Relaxed structures from a DFT study of one K atom on free-standing graphene with a six-atom hole (one ring) whose 6 rim atoms each carry one F

They can include metastable forms and reference structures, such as a clean host or a free molecule. Learned potentials proposed many of the starting structures, and made any amorphous part.

A slab (C66F6K), relaxed in r2SCAN+rVV10:
73
Lattice="14.7285 0 0 -7.3642 12.7552 0 0 0 14" pbc="T T F"
F 7.367 11.018 5.319
F 1.506 0.875 5.43
F 13.224 0.877 5.421
C 7.364 9.81 5.902
C 2.546 1.475 6.017
C 12.181 1.475 6.006
C 1.224 7.797 6.043
C 1.221 9.212 6.045
C -1.226 4.971 6.14
C 1.226 4.971 6.132
C -0.001 5.676 6.098
C -2.456 7.086 6.121
C -0.001 7.092 6.054
C 2.454 7.086 6.098
C -1.228 7.797 6.058
C 3.678 7.791 6.144
C -3.671 9.208 6.131
C -1.224 9.212 6.062
C 3.669 9.207 6.101
C -2.45 9.921 6.104
C -0.002 9.923 6.058
C 2.446 9.921 6.077
C -2.445 11.338 6.143
C 0 11.344 6.127
C 2.444 11.337 6.12
C 11.034 0.722 6.234
C 2.468 2.846 6.248
C 12.261 2.845 6.243
C -2.46 5.673 6.179
C 2.457 5.673 6.164
C -3.681 7.792 6.172
C 6.136 9.198 6.163
C 8.59 9.201 6.179
C -4.898 9.915 6.228
C 4.893 9.914 6.203
C 3.669 12.046 6.232
C -1.225 12.053 6.191
C 1.221 12.053 6.178
C 3.693 0.724 6.255
C 6.141 0.71 6.349
C 8.588 0.711 6.34
C -1.228 3.558 6.259
C 1.225 3.559 6.26
C 3.681 4.969 6.327
C 11.047 4.967 6.336
C 4.903 7.086 6.303
C 9.824 7.086 6.323
C 6.133 7.785 6.323
C 8.59 7.786 6.336
C -3.672 12.046 6.258
C 4.916 1.427 6.384
C 7.363 1.418 6.406
C 9.809 1.426 6.371
C 4.913 2.841 6.418
C 9.814 2.841 6.415
C 3.689 3.551 6.372
C 11.038 3.55 6.371
C 4.905 5.672 6.38
C 7.362 5.666 6.447
C 9.82 5.673 6.392
C 7.363 7.082 6.379
C -4.811 11.285 6.449
C 4.809 11.283 6.426
C 7.363 2.838 6.467
C 0.001 2.942 6.489
C 6.139 3.549 6.462
C 8.587 3.548 6.462
C 6.135 4.963 6.452
C 8.591 4.963 6.457
F -5.887 11.888 7.044
F 5.881 11.884 7.034
F 0 1.735 7.08
K 7.348 10.543 8.681

A slab (C66F6K), relaxed in r2SCAN+rVV10:
73
Lattice="14.7285 0 0 -7.3642 12.7552 0 0 0 14" pbc="T T F"
F 1.475 0.854 5.322
F 13.252 0.854 5.322
F 7.363 11.049 5.313
C -0.001 7.091 5.82
C -1.229 7.795 5.819
C 1.226 7.795 5.818
C -1.224 9.21 5.821
C 1.223 9.209 5.818
C -0.001 9.921 5.819
C 2.538 1.467 5.866
C 12.188 1.467 5.861
C -1.229 4.973 5.922
C 1.229 4.973 5.923
C -0.001 5.676 5.875
C -2.458 7.084 5.889
C 2.457 7.084 5.887
C -3.673 9.204 5.922
C 3.671 9.204 5.915
C 7.362 9.822 5.857
C -2.451 9.918 5.875
C 2.448 9.918 5.869
C -2.444 11.333 5.925
C 0 11.341 5.89
C 2.443 11.332 5.917
C -2.462 5.672 5.955
C 2.46 5.673 5.955
C -3.684 7.79 5.954
C 3.681 7.788 5.95
C -1.224 12.05 5.958
C 1.221 12.051 5.953
C 3.692 0.716 6.074
C 6.141 0.706 6.123
C 8.587 0.707 6.118
C 11.034 0.715 6.065
C 2.467 2.842 6.072
C 12.261 2.841 6.068
C -1.231 3.563 6.071
C 1.229 3.565 6.075
C 3.682 4.966 6.122
C 11.045 4.965 6.118
C 4.904 7.083 6.117
C 9.822 7.083 6.118
C 6.135 9.196 6.062
C 8.589 9.199 6.068
C -4.896 9.909 6.072
C 4.892 9.908 6.065
C -3.666 12.04 6.075
C 3.664 12.039 6.065
C 4.917 1.423 6.176
C 7.362 1.416 6.178
C 9.808 1.422 6.168
C 4.913 2.838 6.211
C 7.363 2.835 6.245
C 9.813 2.837 6.206
C 6.139 3.546 6.247
C 8.586 3.546 6.244
C 11.036 3.55 6.17
C 3.689 3.55 6.175
C 6.136 4.96 6.245
C 8.59 4.96 6.243
C 4.906 5.671 6.178
C 7.362 5.664 6.243
C 9.819 5.671 6.175
C 7.363 7.08 6.204
C 6.134 7.784 6.166
C 8.589 7.784 6.169
C 0 2.971 6.306
C -4.794 11.27 6.304
C 4.792 11.269 6.297
F 0 1.771 6.97
F -5.835 11.869 6.963
F 5.831 11.869 6.961
K 7.359 12.752 8.687

A slab (C66F6K, net moment 0.6 μB), relaxed in r2SCAN+rVV10:
73
Lattice="14.7285 0 0 -7.3642 12.7552 0 0 0 14" pbc="T T F"
F -5.596 11.732 5.252
C -4.736 11.237 6.151
F 1.343 0.85 6.633
C -4.887 9.898 6.559
F 7.299 11.165 6.633
C -3.652 12.038 6.557
C 3.692 0.722 6.709
C 8.584 9.195 6.711
F 13.288 0.831 6.849
C 2.526 1.483 6.821
C 7.343 9.825 6.823
C 4.914 1.423 6.946
C 8.588 7.786 6.948
C -3.678 9.207 6.868
C -2.452 9.919 6.909
C -2.448 11.336 6.866
C 6.136 0.713 7.044
C 9.815 7.084 7.046
C -3.687 7.797 7.026
C -1.229 9.213 7.022
C -1.231 12.05 7.024
C 2.463 2.839 7.126
C 4.909 2.835 7.069
C 3.689 3.551 7.112
C 3.682 4.966 7.128
C 2.453 5.674 7.088
C 4.906 5.67 7.139
C -2.461 7.09 7.105
C -0.005 7.094 7.102
C 2.45 7.088 7.068
C 4.904 7.083 7.129
C 7.363 7.085 7.069
C -1.231 7.798 7.074
C 1.221 7.799 7.078
C 3.677 7.793 7.088
C 6.133 7.784 7.113
C 1.218 9.212 7.101
C 6.136 9.202 7.128
C -0.005 9.922 7.073
C -0.007 11.341 7.104
C 7.355 1.419 7.198
C 7.358 2.838 7.213
C 6.136 3.546 7.153
C -1.23 4.976 7.244
C 1.224 4.972 7.152
C 6.135 4.961 7.164
C 8.585 4.963 7.213
C -2.463 5.677 7.209
C -0.004 5.678 7.168
C 7.361 5.667 7.154
C 9.812 5.675 7.2
C 3.67 9.209 7.152
C 2.444 9.919 7.168
C 2.44 11.332 7.244
C 1.216 12.049 7.208
C 8.577 0.711 7.3
C 12.192 1.464 7.301
C 8.581 3.548 7.279
C 1.231 3.561 7.316
C 11.037 4.971 7.301
C 4.895 9.908 7.317
C 11.028 0.712 7.446
C 9.798 1.424 7.421
C 9.806 2.841 7.384
C 12.261 2.848 7.447
C 11.029 3.558 7.422
C -1.227 3.569 7.45
C 3.66 12.033 7.45
C 0.018 2.984 7.677
C 4.789 11.247 7.676
F 0.059 1.833 8.412
F 5.807 11.788 8.412
K -6.355 12.173 8.748

A slab (C66F6K), relaxed in r2SCAN+rVV10:
73
Lattice="14.7285 0 0 -7.3642 12.7552 0 0 0 14" pbc="T T F"
K 6.369 11.849 5.24
F -5.75 11.678 5.574
C -4.771 11.216 6.417
C -3.671 12.034 6.707
C -4.884 9.888 6.825
C 3.678 0.718 6.852
F 1.336 0.842 6.877
C 4.907 1.42 7.045
C 2.512 1.473 7.006
C -3.665 9.195 7.044
C 8.602 9.187 7.031
C -2.446 9.915 7.028
C -2.454 11.332 6.967
C 6.132 0.71 7.119
F 13.298 0.807 7.065
C -1.221 9.209 7.119
C -1.234 12.048 7.095
C 4.907 2.832 7.173
C 3.69 3.548 7.239
C 6.135 3.543 7.249
C 2.461 5.676 7.226
C -2.451 7.082 7.229
C 0.003 7.091 7.219
C 2.46 7.091 7.21
C 9.825 7.072 7.198
C -3.675 7.786 7.179
C -1.223 7.795 7.186
C 1.229 7.798 7.2
C 8.599 7.773 7.152
C 1.226 9.211 7.21
C 0.001 9.92 7.158
C -0.007 11.339 7.175
C 7.351 1.417 7.271
C 2.464 2.836 7.287
C 7.357 2.835 7.298
C 1.229 4.971 7.294
C 3.687 4.966 7.259
C 6.137 4.957 7.284
C 8.587 4.957 7.33
C -2.454 5.671 7.331
C 0.003 5.677 7.298
C 4.913 5.672 7.273
C 7.363 5.663 7.289
C 9.819 5.665 7.323
C 4.914 7.088 7.298
C 7.368 7.082 7.26
C 3.688 7.8 7.262
C 6.144 7.793 7.331
C 7.399 9.83 7.298
C 2.45 9.92 7.31
C 1.213 12.049 7.292
C 8.571 0.709 7.382
C 8.582 3.545 7.375
C -1.223 4.971 7.373
C 11.044 4.963 7.422
C 3.682 9.215 7.354
F 7.461 11.182 7.402
C 2.435 11.333 7.37
C 9.79 1.424 7.527
C 12.181 1.467 7.491
C 9.806 2.839 7.49
C 1.235 3.563 7.477
C 11.032 3.554 7.548
C 6.156 9.213 7.465
C 11.015 0.712 7.599
C 12.266 2.846 7.6
C -1.218 3.569 7.598
C 4.901 9.918 7.611
C 3.643 12.034 7.625
C 0.022 2.98 7.855
C 4.763 11.266 7.968
F 0.055 1.858 8.582
F 5.68 11.841 8.76

A slab (C66F6K), relaxed in r2SCAN+rVV10:
73
Lattice="14.7285 0 0 -7.3642 12.7552 0 0 0 14" pbc="T T F"
F 1.621 0.98 5.231
F 13.079 0.869 5.392
C 2.573 1.492 6.024
C 12.122 1.457 6.117
C 3.671 0.698 6.388
C 2.471 2.847 6.358
C 12.232 2.825 6.372
C -1.249 3.543 6.371
C 1.224 3.56 6.378
C -1.243 4.964 6.431
C 1.221 4.975 6.447
C 11.012 0.695 6.494
C -0.011 2.927 6.482
C -0.013 5.67 6.488
C -3.71 12.017 6.539
C 4.889 1.406 6.637
C 3.679 3.544 6.615
C 11.019 3.531 6.604
C -2.473 5.659 6.564
C 2.448 5.673 6.594
C -0.012 7.081 6.608
F -6.064 11.873 6.61
C 6.115 0.69 6.727
C 9.794 1.406 6.678
C 4.896 2.822 6.677
C 9.796 2.82 6.68
C 11.03 4.944 6.653
C 3.671 4.959 6.691
C -2.466 7.068 6.669
C 2.446 7.082 6.707
C -1.239 7.782 6.661
C 1.213 7.788 6.685
C -1.237 9.195 6.706
C 1.213 9.198 6.737
C -2.47 9.902 6.741
C -0.014 9.905 6.708
C -4.865 11.248 6.708
C -2.472 11.315 6.672
C -0.019 11.322 6.717
C 2.433 11.318 6.739
C -1.248 12.029 6.697
C 1.204 12.031 6.722
C 3.662 12.025 6.686
C 8.569 0.691 6.75
C 7.34 1.401 6.772
C 7.345 2.819 6.783
C 6.122 3.529 6.775
C 8.569 3.528 6.764
C 6.121 4.943 6.828
C 8.573 4.94 6.803
C 9.804 5.649 6.762
C 4.896 5.662 6.808
C 9.809 7.06 6.818
C -3.69 7.769 6.799
C -3.683 9.179 6.848
C 2.442 9.907 6.808
F -0.001 1.629 6.911
C 7.347 5.647 6.87
C 4.896 7.075 6.884
C 3.667 7.785 6.861
C 3.666 9.198 6.934
C 7.349 7.059 6.964
C 6.124 7.776 7.017
C 8.58 7.758 6.954
C -4.911 9.885 6.974
C 4.819 11.298 6.967
C 4.886 9.913 7.125
F 5.955 12.003 7.097
C 8.59 9.158 7.175
C 6.125 9.177 7.276
C 7.379 9.722 7.577
F 7.459 10.799 8.424
K 1.202 0.401 8.768

A slab (C66F6), relaxed in r2SCAN+rVV10:
72
Lattice="14.7285 0 0 -7.3642 12.7552 0 0 0 14" pbc="T T F"
F -5.654 11.767 5.473
C -4.759 11.25 6.313
C -4.89 9.904 6.69
C -3.658 12.037 6.689
C 3.689 0.719 6.856
F 13.297 0.826 6.911
C -3.675 9.21 6.938
C 8.585 9.2 6.857
C -2.45 11.333 6.938
F 1.362 0.802 6.955
C 4.912 1.421 7.036
C 2.514 1.455 7.034
C 8.589 7.79 7.037
C 7.361 9.849 7.035
C -2.449 9.917 6.963
F 7.35 11.174 6.956
C 6.139 0.709 7.091
C -2.458 7.087 7.126
C 0 7.091 7.146
C 9.819 7.083 7.091
C -3.684 7.793 7.066
C -1.225 7.796 7.101
C 1.225 7.796 7.139
C -1.223 9.209 7.052
C 1.223 9.209 7.146
C 0 9.918 7.1
C -0.003 11.339 7.125
C -1.227 12.048 7.066
C 7.359 1.417 7.221
C 4.908 2.832 7.167
C 7.36 2.838 7.246
C 3.686 3.541 7.235
C 6.137 3.545 7.222
C 3.683 4.962 7.241
C 6.138 4.959 7.245
C 8.586 4.961 7.246
C -2.462 5.675 7.22
C 0 5.674 7.226
C 2.457 5.669 7.196
C 4.908 5.669 7.242
C 7.363 5.667 7.222
C 9.816 5.673 7.221
C 2.456 7.085 7.161
C 4.908 7.084 7.241
C 7.365 7.088 7.167
C 3.682 7.792 7.196
C 6.14 7.791 7.236
C 2.449 9.918 7.226
C 1.218 12.049 7.22
C 8.58 0.708 7.305
C 12.2 1.459 7.324
C 2.462 2.828 7.29
C 8.582 3.548 7.293
C -1.227 4.972 7.276
C 1.223 4.964 7.253
C 11.04 4.97 7.306
C 3.676 9.213 7.253
C 6.146 9.208 7.291
C 2.444 11.331 7.275
C 9.803 1.424 7.419
C 9.809 2.839 7.378
C 1.227 3.556 7.448
C 11.032 3.552 7.419
C 4.897 9.914 7.448
C 11.029 0.713 7.462
C 12.261 2.846 7.462
C -1.227 3.573 7.492
C 3.656 12.031 7.492
C 0.001 2.979 7.792
C 4.785 11.264 7.792
F -0.007 1.867 8.527
F 5.743 11.827 8.527
